Relaxed surfaces of TiGe2O6 (Pbcn)

Miller indices refer to the conventional cell with roughly a = 13.2 Å, b = 5.4 Å, c = 4.8 Å. A slab's termination, or an adsorbate's site, needn't be the most stable one. Unless it was free, the lattice is the bulk crystal's, which may come from another functional.

A (311) slab (32 Ge, 96 O and 16 Ti atoms), relaxed in r2SCAN:
144
Lattice="7.2152 0 0 2.4418 17.0343 0 0 0 25.4858" pbc="T T F"
O 2.639 2.448 7.436
O 9.025 13.863 7.388
O 5.828 8.051 7.528
O 7.094 1.781 7.735
O 3.724 4.794 7.711
O 6.838 10.471 7.713
O 2.839 16.207 7.734
O 6.289 13.019 7.782
O 3.157 7.458 7.873
O 7.417 15.991 8.235
O 0.926 4.437 8.268
O 4.152 10.049 8.349
Ge 5.507 11.473 8.337
Ti 3.259 14.574 8.34
Ge 6.343 0.296 8.351
Ge 4.037 3.145 8.384
Ti 2.449 5.901 8.364
Ge 7.213 8.836 8.414
O 3.808 12.401 8.35
O 4.642 1.299 8.512
Ge 1.247 2.591 8.538
O 7.845 6.961 8.482
Ti 7.651 13.924 8.511
Ge 4.522 8.226 8.744
Ti 6.682 5.553 8.93
Ge 2.673 11.078 8.95
Ge 5.958 16.919 9.002
O 5.645 3.816 9.12
O 1.664 9.483 9.079
O 5.057 15.283 9.125
O 8.427 12.143 9.344
O 1.985 0.814 9.373
O 5.085 6.505 9.516
O 2.985 3.224 9.837
O 2.245 14.563 9.817
O 6.148 8.867 9.884
O 5.805 11.568 10.132
O 6.652 0.2 10.153
O 0.5 2.539 10.331
O 2.598 5.9 10.266
O 3.657 8.243 10.513
O 6.918 13.927 10.465
O 7.203 5.299 10.673
O 3.125 10.846 10.697
O 6.475 16.618 10.726
Ge 1.096 0.795 11.019
Ti 6.222 3.524 11.042
Ti 7.546 12.183 11.035
Ge 5.515 14.975 11.022
Ge 4.229 6.477 11.147
Ge 2.217 9.233 11.091
O 5.044 2.106 11.233
O 8.205 7.817 11.24
O 4.272 13.585 11.174
O 7.844 10.245 11.421
O 3.912 16.016 11.41
O 4.636 4.674 11.465
Ge 5.505 0.338 11.621
Ti 3.315 3.249 11.615
Ge 6.594 8.843 11.64
Ti 4.658 11.734 11.629
Ge 2.685 14.595 11.617
Ge 1.392 6.064 11.684
O 2.46 1.559 11.973
O 5.675 7.221 12.045
O 8.994 12.975 12.003
O 1.834 4.277 12.246
O 5.192 9.898 12.216
O 8.436 15.59 12.185
O 7.088 0.918 12.468
O 3 6.596 12.601
O 6.281 12.272 12.566
O 2.599 9.293 12.92
O 5.88 14.969 12.884
O 6.565 3.613 13.018
O 4.604 0.254 13.239
O 7.659 5.976 13.301
O 3.688 11.668 13.27
O 3.205 14.344 13.441
O 3.978 2.972 13.513
O 7.101 8.591 13.483
Ge 2.286 12.722 13.846
Ge 7.488 15.501 13.802
Ti 3.123 1.282 13.87
Ge 0.933 4.193 13.865
Ge 6.195 6.971 13.869
Ti 4.222 9.831 13.857
O 4.244 16.891 14.021
O 4.967 5.55 14.076
O 8.251 11.321 14.064
O 7.89 13.748 14.246
O 1.394 2.425 14.253
O 4.608 7.98 14.312
Ge 4.651 15.089 14.339
Ti 0.216 1.007 14.444
Ge 6.663 12.332 14.395
Ge 5.342 3.736 14.467
Ge 3.365 6.59 14.464
Ti 8.549 9.382 14.451
O 2.405 4.947 14.76
O 5.755 10.72 14.789
O 8.892 16.267 14.813
O 1.962 7.638 15.02
O 5.222 13.322 14.973
O 5.938 1.992 15.154
O 6.282 15.666 15.22
O 7.001 4.331 15.333
O 3.074 9.997 15.353
O 3.453 1.307 15.648
O 2.731 12.699 15.602
O 6.635 7.002 15.669
O 3.795 15.06 15.97
O 4.453 3.717 16.112
O 7.668 9.423 16.141
O 0.793 0.715 16.365
O 3.823 6.283 16.361
O 7.216 12.083 16.407
Ge 2.922 4.646 16.484
Ge 6.206 10.487 16.536
Ti 9.413 16.012 16.555
Ge 4.358 13.34 16.742
Ge 5.191 1.94 16.948
O 1.796 3.232 16.974
Ti 1.228 7.641 16.975
O 8.25 14.604 17.004
Ge 2.401 1.386 17.102
Ge 7.311 4.235 17.135
Ti 5.621 6.991 17.146
O 5.072 9.164 17.136
Ge 3.373 10.092 17.149
O 4.728 11.516 17.137
Ge 8.882 12.729 17.072
Ti 6.43 15.664 17.121
O 5.512 0.095 17.217
O 1.463 5.574 17.25
O 5.723 14.107 17.613
O 2.591 8.546 17.704
O 6.559 2.75 17.75
O 6.041 5.358 17.752
O 2.042 11.095 17.773
O 5.156 16.772 17.775
O 3.799 2.083 18.049
O 3.052 13.514 17.958
O 7.07 7.703 18.098

A (311) slab (32 Ge, 96 O and 16 Ti atoms), relaxed in r2SCAN:
144
Lattice="7.2152 0 0 2.4418 17.0343 0 0 0 26.3896" pbc="T T F"
O 6.7 1.085 7.226
O 2.607 9.317 7.823
O 5.833 14.958 7.877
O 7.485 5.633 8.053
O 4.328 0.298 8.237
O 7.147 8.344 8.181
O 3.585 11.691 8.192
O 3.092 14.295 8.181
O 3.918 3.016 8.322
O 1.242 2.642 8.677
O 8.186 11.423 8.686
O 4.136 16.995 8.707
Ti 7.154 0.971 8.765
Ti 3.091 1.385 8.787
O 4.958 5.466 8.828
Ge 6.329 6.868 8.786
O 4.641 7.825 8.769
Ti 4.051 10.095 8.786
Ge 2.316 12.836 8.82
Ge 7.207 15.643 8.836
Ti 8.445 9.395 8.912
O 7.83 13.767 8.941
Ge 0.973 4.327 9.015
Ge 4.436 15.157 8.985
Ge 5.067 3.72 9.434
Ge 3.498 6.604 9.443
Ge 6.716 12.372 9.457
O 8.777 16.295 9.5
O 2.518 5.007 9.615
O 5.827 10.712 9.554
O 1.999 7.586 9.759
O 5.192 13.289 9.821
O 5.802 2.093 9.915
O 6.888 4.332 10.268
O 3.026 10.009 10.254
O 6.145 15.72 10.279
O 6.598 6.997 10.564
O 2.631 12.701 10.61
O 3.336 1.435 10.689
O 3.702 15.042 10.752
O 7.683 9.379 10.892
O 4.38 3.763 11.102
O 0.747 0.73 11.182
O 3.907 6.344 11.186
O 7.246 12.068 11.17
Ti 9.502 16.202 11.415
Ti 1.119 7.702 11.459
Ge 6.297 10.466 11.506
Ge 4.283 13.328 11.462
Ge 4.99 1.898 11.6
Ge 2.935 4.747 11.637
O 5.059 9.046 11.632
O 1.731 3.303 11.673
O 8.243 14.636 11.677
O 5.391 0.16 11.872
O 1.36 5.714 11.873
O 4.686 11.479 11.857
Ti 6.586 15.677 12.039
Ge 2.12 1.478 12.108
Ge 7.341 4.281 12.091
Ti 5.431 7.227 12.078
Ge 3.445 10.102 12.067
Ge 8.703 12.91 12.098
O 2.559 8.451 12.446
O 5.669 14.051 12.412
O 6.433 2.687 12.493
O 1.977 11.054 12.616
O 5.958 5.357 12.668
O 5.099 16.77 12.703
O 3.094 13.409 12.932
O 3.759 2.071 13.043
O 7.086 7.728 12.975
O 6.675 10.432 13.347
O 3.349 4.775 13.414
O 2.567 16.128 13.458
O 4.476 7.146 13.722
O 7.777 12.768 13.687
O 1.242 1.449 13.774
O 0.66 4.052 13.944
O 4.001 9.817 13.897
O 7.207 15.486 13.978
Ge 6.989 2.401 14.323
Ti 5.003 5.276 14.312
Ge 3.094 8.223 14.299
Ge 8.314 11.025 14.282
Ge 4.173 16.627 14.292
Ti 6.291 13.86 14.351
O 5.748 1.025 14.533
O 1.859 6.79 14.516
O 5.043 12.343 14.518
O 1.488 9.2 14.717
O 4.633 14.902 14.712
O 5.375 3.457 14.757
Ge 7.499 7.756 14.753
Ge 5.445 10.605 14.789
Ge 4.137 2.037 14.884
Ti 2.1 4.801 14.931
Ge 8.593 16.209 14.927
Ti 3.374 13.336 14.975
O 3.189 0.435 15.219
O 6.527 6.16 15.204
O 2.472 11.773 15.207
O 6.054 8.74 15.288
O 2.751 3.124 15.497
O 9.174 14.495 15.638
O 7.098 11.068 15.7
O 3.836 5.507 15.826
O 3.029 16.837 15.779
O 7.409 2.494 16.135
O 3.546 8.171 16.122
O 6.731 13.817 16.111
O 4.632 10.41 16.474
O 1.22 4.917 16.631
O 7.684 16.249 16.568
O 4.608 1.791 16.836
O 7.916 7.496 16.774
Ge 3.719 0.132 16.933
Ge 6.936 5.899 16.946
O 4.099 13.243 16.89
Ge 5.367 8.784 16.955
Ge 2.246 8.176 17.374
Ge 8.44 14.38 17.405
O 5.046 15.77 17.449
Ti 1.989 3.108 17.478
Ti 6.383 2.409 17.604
O 5.794 4.678 17.62
Ge 4.106 5.636 17.603
O 5.476 7.037 17.562
Ti 7.343 11.118 17.603
Ti 3.281 11.532 17.625
Ge 5.669 13.894 17.554
Ge 3.344 16.701 17.57
O 2.248 1.08 17.704
O 1.977 9.861 17.712
O 8.74 12.543 17.682
O 6.516 9.487 18.067
O 6.849 0.812 18.198
O 3.287 4.159 18.209
O 6.107 12.205 18.153
O 2.568 15.242 18.208
O 2.949 6.87 18.337
O 7.043 14.58 18.512
O 0.612 3.187 18.567
O 3.734 11.418 19.164

A (210) slab (24 Ge, 72 O and 12 Ti atoms), relaxed in r2SCAN:
108
Lattice="4.8193 0 0 0 17.0213 0 0 0 27.2436" pbc="T T F"
O 0.646 2.536 7.245
O 1.611 5.671 7.783
O 2.683 8.025 7.753
O 2.294 10.744 7.771
O 4.181 16.835 7.78
Ge 0.457 1.1 8.15
Ti 1.424 3.964 8.251
Ge 3.484 9.499 8.31
O 0.148 13.955 8.372
O 4.547 11.282 8.54
O 2.956 3.123 8.598
Ge 1.316 7.258 8.653
O 0.381 8.969 8.652
Ti 3.622 12.842 8.881
O 1.908 0.503 9.033
O 2.657 14.813 9.087
O 4.519 6.525 9.176
Ge 1.254 10.699 9.32
Ge 3.463 16.362 9.392
O 1.913 12.425 9.65
O 0.387 3.832 9.814
O 4.504 1.344 9.864
Ti 1.077 14.159 9.934
O 2.788 9.744 9.979
Ge 3.581 2.975 10.291
O 2.037 7.165 10.329
O 0.258 15.939 10.25
O 4.309 13.153 10.602
O 2.737 4.58 10.704
Ti 3.72 6.333 10.721
Ge 1.193 0.558 10.852
O 0.405 10.573 11.032
O 2.022 2.226 11.075
O 2.769 16.664 11.148
O 4.446 8.022 11.385
Ge 1.196 3.958 11.569
Ge 3.664 9.669 11.608
O 0.426 5.595 11.746
O 2.039 14.01 11.822
O 4.422 3.006 12.013
O 2.797 11.385 12.032
Ti 1.275 7.307 12.24
Ge 3.569 13.028 12.287
O 2.069 9.063 12.381
O 0.393 0.418 12.471
O 2.824 6.422 12.744
Ge 1.225 10.741 12.823
O 4.452 14.748 12.756
Ti 3.592 16.409 12.937
O 0.375 12.419 13.05
O 2.027 3.825 13.215
O 4.476 9.849 13.297
O 2.82 1.206 13.487
Ge 1.217 14.093 13.519
Ge 3.603 2.929 13.725
O 1.999 15.815 13.757
O 0.343 7.173 13.947
O 2.792 13.196 14.029
O 4.444 4.602 14.193
Ti 1.227 0.612 14.307
Ge 3.594 6.28 14.421
O 0.367 2.273 14.488
O 1.995 10.599 14.5
O 4.426 16.603 14.773
O 2.75 7.958 14.862
Ge 1.251 3.993 14.957
Ti 3.544 9.714 15.004
O 2.022 5.637 15.211
O 0.398 14.015 15.23
O 2.78 3.012 15.422
O 4.394 11.427 15.498
Ge 1.156 7.352 15.635
Ge 3.623 13.064 15.674
O 0.373 8.999 15.859
O 2.05 0.358 16.095
O 4.414 6.448 16.211
O 2.797 14.796 16.169
Ge 3.626 16.463 16.392
Ti 1.099 10.689 16.523
O 2.083 12.442 16.54
O 0.51 3.868 16.642
O 2.782 9.857 16.915
O 4.561 1.082 16.994
Ge 1.238 14.046 16.953
Ti 3.742 2.863 17.309
O 2.031 7.278 17.264
O 4.433 13.19 17.43
O 0.315 15.678 17.38
O 2.906 4.596 17.593
Ge 1.357 0.659 17.852
Ge 3.565 6.323 17.924
O 0.301 10.497 18.068
O 2.162 2.208 18.156
O 2.911 16.518 18.211
Ti 1.198 4.179 18.362
O 4.438 8.053 18.592
Ge 3.504 9.763 18.59
O 1.863 13.899 18.646
O 0.272 5.739 18.704
O 4.671 3.067 18.871
Ge 1.336 7.522 18.933
Ti 3.395 13.057 18.992
Ge 4.362 15.921 19.094
O 0.639 0.186 19.464
O 2.525 6.277 19.473
O 2.136 8.996 19.49
O 3.208 11.351 19.461
O 4.173 14.485 19.999

A (310) slab (24 Ge, 72 O and 12 Ti atoms), relaxed in r2SCAN:
108
Lattice="4.8193 0 0 0 20.8301 0 0 0 24.1856" pbc="T T F"
O 1.464 1.527 6.999
O 0.902 4.844 7.029
O 0.946 11.942 6.999
O 1.508 15.259 7.029
O 1.51 8.582 7.051
O 0.9 18.997 7.051
Ti 1.334 6.673 7.606
Ti 1.076 17.089 7.606
Ge 0.949 3.164 7.7
Ge 1.075 10.231 7.654
Ge 1.461 13.579 7.7
Ge 1.335 20.646 7.654
O 4.153 2.685 8.135
O 4.25 9.772 8.078
O 3.076 13.1 8.135
O 2.979 20.187 8.078
O 2.902 6.232 8.195
O 4.327 16.648 8.195
O 0.437 0.117 9.178
O 1.938 3.59 9.176
O 0.386 7.024 9.186
O 1.972 10.532 9.178
O 0.471 14.005 9.176
O 2.024 17.439 9.186
Ge 3.546 2.83 9.806
Ti 3.633 9.742 9.762
Ge 3.683 13.245 9.806
Ti 3.596 20.157 9.762
Ge 3.598 6.285 9.896
Ge 3.631 16.7 9.896
O 2.787 1.156 10.019
O 4.395 4.618 9.952
O 2.767 8.018 10.032
O 4.442 11.571 10.019
O 2.834 15.033 9.952
O 4.462 18.433 10.032
O 0.312 2.383 10.744
O 2.098 12.798 10.744
O 2 5.802 10.79
O 0.412 9.225 10.765
O 0.409 16.217 10.79
O 1.997 19.64 10.765
Ge 1.136 4.134 10.894
Ge 1.207 7.574 10.944
Ge 1.274 14.549 10.894
Ge 1.202 17.989 10.944
Ti 1.199 0.677 11.001
Ti 1.211 11.092 11.001
O 2.73 3.338 11.492
O 4.499 13.753 11.492
O 4.438 6.767 11.563
O 2.798 10.263 11.625
O 2.791 17.182 11.563
O 4.431 20.678 11.625
O 0.388 4.305 12.561
O 2.028 7.801 12.622
O 2.022 14.72 12.561
O 0.382 18.216 12.622
O 2.09 0.814 12.694
O 0.32 11.229 12.694
Ti 3.62 3.476 13.184
Ge 3.617 6.994 13.242
Ti 3.609 13.891 13.184
Ge 3.612 17.409 13.242
Ge 3.683 0.019 13.292
Ge 3.546 10.434 13.292
O 4.508 1.77 13.442
O 2.822 5.343 13.421
O 4.41 8.766 13.395
O 2.721 12.185 13.442
O 4.407 15.758 13.421
O 2.819 19.181 13.395
O 2.033 2.996 14.167
O 0.358 6.55 14.154
O 1.985 9.95 14.233
O 0.377 13.411 14.167
O 2.052 16.965 14.154
O 0.424 20.365 14.233
Ge 1.189 8.282 14.29
Ge 1.221 18.698 14.29
Ge 1.273 1.323 14.38
Ti 1.223 4.826 14.423
Ge 1.137 11.738 14.38
Ti 1.187 15.241 14.423
O 2.881 0.563 15.009
O 4.382 4.036 15.007
O 2.796 7.544 15
O 4.348 10.978 15.009
O 2.847 14.451 15.007
O 4.433 17.959 15
O 0.493 8.335 15.991
O 1.917 18.75 15.991
O 0.666 1.468 16.05
O 1.84 4.796 16.107
O 1.743 11.883 16.05
O 0.57 15.211 16.107
Ge 3.871 0.989 16.486
Ge 3.484 4.337 16.532
Ge 3.358 11.404 16.486
Ge 3.745 14.752 16.532
Ti 3.743 7.894 16.58
Ti 3.486 18.309 16.58
O 3.919 5.986 17.134
O 3.31 16.401 17.134
O 3.356 2.626 17.187
O 3.311 9.724 17.156
O 3.873 13.041 17.187
O 3.918 20.139 17.156

A (110) slab (24 Ge, 72 O and 12 Ti atoms), relaxed in r2SCAN with the first 40 atoms held:
108
Lattice="4.8193 0 0 0 14.2557 0 0 0 29.2529" pbc="T T F"
O 1.981 2.884 11.955
O 0.428 10.012 11.955
O 2.736 5.195 12.324
O 4.493 12.323 12.324
O 0.398 0.722 12.798
O 2.012 7.849 12.798
Ge 1.156 4.36 12.919
Ge 1.253 11.488 12.919
Ti 3.614 6.792 12.962
Ti 3.614 13.919 12.962
O 4.391 3.346 13.09
O 2.838 10.474 13.09
O 0.398 5.919 13.583
O 2.012 13.047 13.583
O 2.807 1.208 13.995
O 4.422 8.336 13.995
O 1.981 3.782 14.488
O 0.428 10.91 14.488
Ti 1.205 0.336 14.616
Ti 1.205 7.464 14.616
Ge 3.566 2.768 14.658
Ge 3.663 9.896 14.658
O 2.807 6.406 14.78
O 4.422 13.534 14.78
O 0.326 1.933 15.253
O 2.083 9.061 15.253
O 4.391 4.244 15.623
O 2.838 11.372 15.623
Ge 1.156 3.398 16.209
O 0.326 6.765 16.187
Ge 1.253 10.526 16.209
O 2.083 13.893 16.187
Ge 3.566 5.752 16.343
Ge 3.663 12.88 16.343
O 2.736 2.385 16.365
O 4.493 9.513 16.365
O 1.981 4.907 16.929
O 0.428 12.035 16.929
O 4.493 0.09 17.298
O 2.736 7.217 17.298
O 2.357 3.125 7.276
O 0.053 10.253 7.276
O 1.954 5.795 7.919
O 0.456 12.923 7.919
O 4.541 1.363 8.053
Ti 3.219 4.562 8.118
O 2.688 8.491 8.053
Ti 4.01 11.69 8.118
Ge 1.051 2.466 8.251
Ge 1.359 9.594 8.251
O 0.199 4.001 8.533
O 2.211 11.129 8.533
O 4.294 6.419 8.897
O 2.935 13.546 8.897
Ti 1.02 5.608 9.512
Ti 1.39 12.735 9.512
Ge 3.704 0.789 9.597
O 2.061 1.766 9.554
Ge 3.525 7.917 9.597
O 0.349 8.894 9.554
O 2.681 4.32 9.833
O 4.548 11.448 9.833
O 2.003 7.056 10.291
O 0.406 14.184 10.291
O 4.457 2.241 10.627
O 2.772 9.369 10.627
O 0.291 4.757 11.194
O 2.118 11.885 11.194
Ge 1.22 1.345 11.276
Ge 1.19 8.473 11.276
O 2.803 0.358 11.379
Ge 3.578 3.736 11.39
O 4.426 7.486 11.379
Ge 3.651 10.863 11.39
O 0.442 2.741 17.771
O 1.968 9.869 17.771
Ti 3.708 1.742 17.885
Ge 1.15 6.41 17.885
Ti 3.521 8.869 17.885
Ge 1.26 13.538 17.885
O 4.436 5.348 18.121
O 2.793 12.476 18.121
O 2.083 0.793 18.634
O 0.327 7.921 18.634
O 2.879 3.187 18.939
O 4.35 10.315 18.939
O 2.122 5.845 19.371
O 0.287 12.973 19.371
Ge 3.706 4.626 19.707
Ge 3.523 11.754 19.707
O 4.553 1.324 19.751
Ti 1.431 2.295 19.826
O 2.676 8.452 19.751
Ti 0.979 9.423 19.826
O 0.442 3.888 20.35
O 1.968 11.016 20.35
O 4.57 6.145 20.734
O 2.659 13.273 20.734
Ge 3.67 0.484 21.035
Ge 1.454 5.51 21.002
Ge 3.559 7.612 21.035
Ge 0.956 12.638 21.002
O 2.346 1.609 21.276
O 2.753 4.343 21.274
O 0.064 8.737 21.276
O 4.476 11.471 21.274
O 2.218 6.916 21.94
O 0.192 14.044 21.94

A (011) slab (24 Ge, 72 O and 12 Ti atoms), relaxed in r2SCAN:
108
Lattice="7.2152 0 0 0 13.2057 0 0 0 25.123" pbc="T T F"
O 1.495 0.487 7.178
O 1.45 4.918 7.24
O 1.513 9.459 7.228
O 4.315 7.74 7.743
O 4.299 3.32 7.788
O 4.415 12.011 7.83
Ge 2.908 8.689 8.04
O 5.975 1.306 8.149
Ge 2.897 4.27 8.09
O 6.09 5.629 8.076
O 6.122 10.065 8.059
Ti 2.987 13.039 8.097
Ti 0.15 0.212 8.404
Ge 0.217 4.56 8.533
Ge 0.263 9.049 8.511
O 1.664 7.662 8.822
O 1.676 3.225 8.895
O 1.746 11.983 8.897
O 3.382 5.63 9.112
Ti 5.091 6.687 9.145
O 3.391 1.275 9.227
O 3.445 9.959 9.18
Ge 4.981 2.344 9.26
Ge 5.117 11 9.251
O 6.445 3.421 9.624
O 6.499 7.902 9.628
O 6.462 12.204 9.669
O 0.79 1.036 9.97
O 0.723 5.385 10.066
O 0.81 9.835 10.071
Ge 2.171 2.249 10.343
Ge 2.273 10.971 10.311
Ti 2.236 6.652 10.377
O 3.847 12.014 10.436
O 3.777 3.286 10.522
O 3.824 7.695 10.553
O 5.392 1.079 10.868
O 5.408 5.402 10.933
O 5.455 9.884 10.892
Ge 6.968 4.42 11.343
Ge 7.018 8.854 11.33
Ti 7.041 13.171 11.335
O 1.208 3.255 11.591
O 1.217 7.676 11.58
O 1.312 11.989 11.56
Ti 4.197 0.077 11.833
O 2.663 1.268 11.845
O 2.763 10 11.825
Ge 4.193 4.428 11.942
O 2.753 5.577 11.851
Ge 4.251 8.871 11.918
O 5.781 3.381 12.346
O 5.826 7.845 12.324
O 5.813 12.186 12.363
O 0.168 1.242 12.799
O 0.182 5.583 12.76
O 0.214 9.984 12.777
Ge 1.743 2.268 13.205
Ge 1.801 11.031 13.181
O 3.232 3.397 13.298
Ti 1.797 6.68 13.29
O 3.331 7.871 13.278
O 3.241 12.18 13.272
O 4.777 1.073 13.543
O 4.787 9.858 13.532
O 4.682 5.386 13.563
Ge 6.192 2.251 13.793
Ti 6.169 6.568 13.788
Ge 6.241 11.023 13.78
O 0.539 3.281 14.231
O 0.586 12.005 14.19
O 0.602 7.682 14.255
O 2.17 1.092 14.57
O 2.217 9.889 14.601
Ti 3.759 0.049 14.746
O 2.147 5.411 14.687
Ge 3.722 4.368 14.812
Ge 3.824 8.852 14.78
O 5.184 3.232 15.052
O 5.271 11.987 15.057
O 5.204 7.639 15.153
O 6.711 1.299 15.495
O 6.747 5.602 15.454
O 6.765 10.024 15.499
O 2.549 3.356 15.943
Ge 0.877 4.397 15.872
O 2.603 7.878 15.896
Ge 1.013 8.947 15.863
Ti 0.903 0.084 15.978
O 2.612 12.233 16.011
O 4.248 5.38 16.226
O 4.318 9.828 16.228
O 4.33 1.059 16.301
Ge 5.731 2.446 16.612
Ge 5.778 11.163 16.59
Ti 5.845 6.815 16.719
Ti 3.008 6.436 17.026
O 0.02 7.909 16.974
Ge 3.097 10.873 17.033
O 7.119 12.232 17.047
Ge 3.086 2.086 17.083
O 7.087 3.462 17.064
O 1.58 5.408 17.293
O 1.695 9.923 17.335
O 1.679 1.137 17.38
O 4.481 2.856 17.895
O 4.5 7.09 17.945
O 4.544 11.521 17.883

A (111) slab (24 Ge, 72 O and 12 Ti atoms), relaxed in r2SCAN:
108
Lattice="7.2152 0 0 3.219 13.6841 0 0 0 26.6717" pbc="T T F"
O 7.41 11.598 7.278
O 4.783 10.787 8.079
O 7.503 8.964 8.198
Ge 8.713 12.357 8.182
O 9.993 13.512 8.206
Ge 6.496 10.376 8.308
O 4.169 2.004 8.539
O 6.623 6.571 8.889
O 4.729 8.418 8.852
O 9.368 10.972 9.119
O 1.516 1.42 9.199
Ge 3.658 9.803 9.161
Ge 5.354 2.919 9.434
O 6.767 3.915 9.473
Ti 7.948 7.656 9.488
O 7.726 13.002 9.527
Ti 3.152 0.753 9.626
O 3.854 5.728 9.559
Ti 0.267 0.349 9.943
Ti 5.167 6.965 9.889
O 2.468 8.582 9.993
O 6.712 10.775 10.088
O 5.06 12.892 10.201
O 1.366 5.718 10.43
O 5.936 1.558 10.468
O 4.374 3.57 10.794
Ge 2.963 4.865 10.835
O 4.077 10.333 10.841
Ge 8.292 11.623 10.832
O 6.979 8.194 10.871
Ge 7.323 4.565 11.147
O 9.735 12.664 11.166
O 3.368 1.345 11.331
O 1.746 3.489 11.326
Ge 5.456 11.484 11.34
O 5.965 5.764 11.418
O 4.427 7.795 11.653
Ge 3.045 8.975 11.801
O 8.673 10.137 11.813
O 0.789 0.951 11.929
O 7.041 12.325 11.983
Ge 5.027 2.227 12.051
O 6.495 3.282 12.362
O 3.357 5.547 12.421
Ge 2.11 2.098 12.548
O 9.018 7.827 12.559
Ge 7.42 8.857 12.553
O 5.992 10.058 12.608
O 5.389 0.704 12.946
Ti 5.114 6.508 12.936
O 4.564 12.052 12.866
Ti 10.315 13.311 12.915
O 7.918 5.142 13.105
O 3.747 2.942 13.208
O 3.468 9.802 13.464
O 6.512 7.602 13.567
Ti 2.101 6.236 13.736
O 9.041 12.04 13.726
O 2.652 0.692 13.805
Ti 7.334 13.117 13.757
O 1.223 2.686 14.064
Ge 7.011 3.887 14.118
O 5.413 4.917 14.113
Ge 5.105 10.646 14.124
O 3.859 7.197 14.251
O 7.936 9.462 14.31
Ge 9.403 10.517 14.621
O 0.175 0.419 14.689
O 6.426 11.793 14.742
O 5.757 2.607 14.859
Ge 4.17 3.769 14.871
O 2.788 4.949 15.019
Ge 1.759 1.26 15.332
O 8.466 6.98 15.254
O 5.469 9.255 15.345
O 3.847 11.399 15.34
O 4.695 0.08 15.506
Ge 7.107 8.179 15.525
Ge 6.139 1.121 15.839
O 3.138 2.411 15.831
O 7.451 4.55 15.801
Ge 4.252 7.879 15.836
O 2.841 9.175 15.877
O 5.849 7.026 16.241
O 8.494 11.186 16.204
O 5.375 13.536 16.471
O 0.503 1.969 16.584
O 4.747 4.162 16.678
Ti 6.948 12.395 16.729
Ti 2.048 5.779 16.782
Ti 4.063 11.991 17.046
O 3.361 7.016 17.113
O 9.924 13.426 17.144
Ti 6.483 5.088 17.184
O 7.663 8.829 17.198
Ge 9.077 9.825 17.238
Ge 3.557 2.941 17.511
O 5.7 11.324 17.473
O 5.063 1.772 17.553
O 2.486 4.326 17.819
O 7.808 6.173 17.782
O 3.046 10.74 18.133
Ge 0.719 2.368 18.363
Ge 5.718 0.387 18.489
O 6.927 3.78 18.474
O 7.657 12.916 18.466
O 2.432 1.957 18.592
O 7.02 1.146 19.394
